Relaxed crystal structures

CmNi2GeP (I4mm), relaxed in r2SCAN:
{"group": "I4mm", "cell": {"a": 3.982, "c": 9.637}, "sites": [["Cm", "2a", 0, 0, 0], ["Ni", "4b", 0, 0.5, 0.2411], ["Ge", "2a", 0, 0, 0.3718], ["P", "2a", 0, 0, 0.6293]]}

Ni4Be3P (Im-3m), relaxed in r2SCAN:
{"group": "Im-3m", "cell": {"a": 5.275}, "sites": [["P", "2a", 0, 0, 0], ["Be", "6b", 0, 0.5, 0.5], ["Ni", "8c", 0.25, 0.25, 0.25]]}

Ni2Ru3Be4P (R-3m), relaxed in r2SCAN:
{"group": "R-3m", "cell": {"a": 3.87, "c": 23.883}, "sites": [["P", "3a", 0, 0, 0], ["Ru", "6c", 0, 0, 0.0933], ["Be", "6c", 0, 0, 0.2006], ["Ni", "6c", 0, 0, 0.3056], ["Be", "6c", 0, 0, 0.4046], ["Ru", "3b", 0, 0, 0.5]]}

Co3Ni2Be4P (R-3m), relaxed in r2SCAN:
{"group": "R-3m", "cell": {"a": 3.701, "c": 22.574}, "sites": [["P", "3a", 0, 0, 0], ["Co", "6c", 0, 0, 0.0974], ["Be", "6c", 0, 0, 0.198], ["Ni", "6c", 0, 0, 0.2996], ["Be", "6c", 0, 0, 0.4066], ["Co", "3b", 0, 0, 0.5]]}

Co2Ni2Be3P (P-4m2), relaxed in r2SCAN:
{"group": "P-4m2", "cell": {"a": 3.723, "c": 5.244}, "sites": [["P", "1a", 0, 0, 0], ["Be", "1b", 0.5, 0.5, 0], ["Be", "1c", 0.5, 0.5, 0.5], ["Be", "1d", 0, 0, 0.5], ["Co", "2g", 0, 0.5, 0.2458], ["Ni", "2g", 0, 0.5, 0.7488]]}

Co3Ni2Be4P (P4/nmm), relaxed in r2SCAN:
{"group": "P4/nmm", "origin": 1, "cell": {"a": 3.692, "c": 12.919}, "sites": [["Co", "2a", 0, 0, 0], ["P", "2c", 0, 0.5, 0.1035], ["Be", "2c", 0, 0.5, 0.8933], ["Co", "4f", 0, 0, 0.2005], ["Be", "2c", 0, 0.5, 0.3046], ["Be", "2c", 0, 0.5, 0.6999], ["Ni", "4f", 0, 0, 0.401], ["Be", "2c", 0, 0.5, 0.5002]]}

Re2NiP (I-4), relaxed in r2SCAN:
{"group": "I-4", "cell": {"a": 9.363, "c": 4.65}, "sites": [["Re", "8g", 0.0798, 0.1053, 0.234], ["Re", "8g", 0.3549, 0.0363, 0.9832], ["Ni", "8g", 0.1628, 0.2117, 0.7504], ["P", "8g", 0.2945, 0.062, 0.4906]]}

Co3Ni2Be4P (P4mm), relaxed in r2SCAN:
{"group": "P4mm", "cell": {"a": 3.7, "c": 12.873}, "sites": [["P", "1a", 0, 0, 0], ["Be", "1b", 0.5, 0.5, 0.0002], ["Co", "2c", 0.5, 0, 0.0994], ["Be", "1a", 0, 0, 0.1992], ["Be", "1b", 0.5, 0.5, 0.1992], ["Co", "2c", 0.5, 0, 0.3018], ["P", "1a", 0, 0, 0.3965], ["Be", "1b", 0.5, 0.5, 0.3979], ["Ni", "2c", 0.5, 0, 0.5007], ["Be", "1a", 0, 0, 0.6054], ["Be", "1b", 0.5, 0.5, 0.6031], ["Ni", "2c", 0.5, 0, 0.7007], ["Be", "1a", 0, 0, 0.7982], ["Be", "1b", 0.5, 0.5, 0.8027], ["Co", "2c", 0.5, 0, 0.9006]]}

Co3Ni2Be4P (Cmmm), relaxed in r2SCAN:
{"group": "Cmmm", "cell": {"a": 3.664, "b": 18.27, "c": 2.648}, "sites": [["P", "2a", 0, 0, 0], ["Be", "4i", 0, 0.1989, 0], ["Be", "4i", 0, 0.3954, 0], ["Co", "2c", 0.5, 0, 0.5], ["Co", "4j", 0, 0.0982, 0.5], ["Ni", "4j", 0, 0.2987, 0.5]]}
